Relaxed structures: In0.625Ga0.375As/In0.625Al0.375As on In0.625Ga0.375As(001)

Each layer is strained to the substrate's lattice, and an alloy is one quasirandom cell.

Bulk In0.625Al0.375As, strained in its (001) plane (In0.625Al0.375As), relaxed in r2SCAN+rVV10:
{"group": "Pm", "cell": {"a": 8.376, "b": 8.376, "c": 11.846, "beta": 90.0}, "sites": [["Al", "1a", 0.504, 0, 0.5677], ["Al", "1b", 0.5036, 0.5, 0.567], ["Al", "1b", 0.5038, 0.5, 0.0578], ["Al", "1b", 0.9958, 0.5, 0.5664], ["Al", "2c", 0.7459, 0.2538, 0.8082], ["As", "1a", 0.25, 0, 0.1874], ["As", "1a", 0.2624, 0, 0.6822], ["As", "1a", 0.7362, 0, 0.6968], ["As", "1a", 0.7502, 0, 0.192], ["As", "1b", 0.2496, 0.5, 0.6726], ["As", "1b", 0.263, 0.5, 0.1776], ["As", "1b", 0.7369, 0.5, 0.182], ["As", "1b", 0.7495, 0.5, 0.6874], ["As", "2c", 0.5014, 0.25, 0.455], ["As", "2c", 0.5123, 0.263, 0.9351], ["As", "2c", 0.9883, 0.25, 0.9253], ["As", "2c", 0.9992, 0.2631, 0.4452], ["In", "1a", 0.5038, 0, 0.0579], ["In", "1a", 0.9947, 0, 0.5671], ["In", "1a", 0.9964, 0, 0.0578], ["In", "1b", 0.9965, 0.5, 0.0577], ["In", "2c", 0.2543, 0.2545, 0.8083], ["In", "2c", 0.2548, 0.2544, 0.3166], ["In", "2c", 0.7457, 0.2545, 0.3176]]}

A superlattice of the two layers (7 Al, 48 As, 7 Ga and 34 In atoms), relaxed in r2SCAN:
96
Lattice="8.3764 0 0 0 8.3764 0 0 0 35.5547" pbc="T T T"
In 0.021 0 0.761
In 4.168 0 0.809
In 0.018 4.188 0.804
Ga 4.165 4.188 0.771
As 2.209 4.188 2.247
As 6.165 4.188 2.185
As 6.296 0 2.3
As 2.081 0 2.361
In 6.244 2.132 3.788
In 6.244 6.244 3.788
In 2.135 2.131 3.857
In 2.135 6.246 3.858
As 8.348 2.204 5.319
As 8.348 6.173 5.319
As 4.221 2.09 5.434
As 4.221 6.287 5.434
In 8.324 0 6.749
Ga 8.333 4.188 6.74
Ga 4.227 0 6.772
Ga 4.223 4.188 6.752
As 2.087 4.188 7.993
As 2.192 0 8.1
As 6.278 4.188 8.163
As 6.171 0 8.275
In 2.124 2.131 9.579
Ga 6.243 2.131 9.575
In 2.124 6.245 9.579
Ga 6.243 6.246 9.575
As 8.271 2.083 10.95
As 8.271 6.293 10.95
As 4.287 2.205 11.059
As 4.287 6.171 11.059
In 4.233 0 12.486
In 8.324 0 12.521
Ga 4.239 4.188 12.504
In 8.335 4.188 12.48
As 2.193 4.188 13.869
As 2.109 0 13.99
As 6.19 4.188 13.977
As 6.259 0 14.104
In 2.138 2.134 15.492
In 2.138 6.243 15.492
In 6.242 2.135 15.58
In 6.242 6.241 15.58
As 0.029 2.117 17.023
As 0.029 6.259 17.023
As 4.16 2.191 17.148
As 4.16 6.186 17.148
In 0.024 0 18.545
In 4.169 0 18.59
In 0.023 4.188 18.593
Al 4.168 4.188 18.561
As 2.215 4.188 20.034
As 6.167 4.188 19.969
As 2.084 0 20.146
As 6.297 0 20.082
In 2.137 2.13 21.644
In 6.249 2.131 21.573
In 2.137 6.247 21.644
In 6.249 6.245 21.573
As 8.351 2.206 23.107
As 8.351 6.171 23.107
As 4.226 2.093 23.224
As 4.226 6.283 23.224
Al 4.234 0 24.538
In 8.324 0 24.53
Al 4.232 4.188 24.531
Al 8.334 4.188 24.526
As 2.094 4.188 25.753
As 2.2 0 25.868
As 6.283 4.188 25.943
As 6.167 0 26.056
Al 6.254 2.126 27.347
Al 6.254 6.251 27.347
In 2.134 2.131 27.351
In 2.134 6.245 27.351
As 8.279 2.084 28.718
As 8.279 6.292 28.718
As 4.3 2.21 28.83
As 4.3 6.166 28.83
In 4.232 0 30.25
In 8.334 0 30.291
Al 4.233 4.188 30.277
In 8.338 4.188 30.254
As 2.193 4.188 31.64
As 6.187 4.188 31.742
As 2.114 0 31.763
As 6.262 0 31.867
In 2.136 2.135 33.264
In 6.246 2.136 33.346
In 2.136 6.241 33.264
In 6.246 6.241 33.346
As 0.027 2.115 34.792
As 0.027 6.261 34.792
As 4.163 2.186 34.914
As 4.163 6.19 34.914
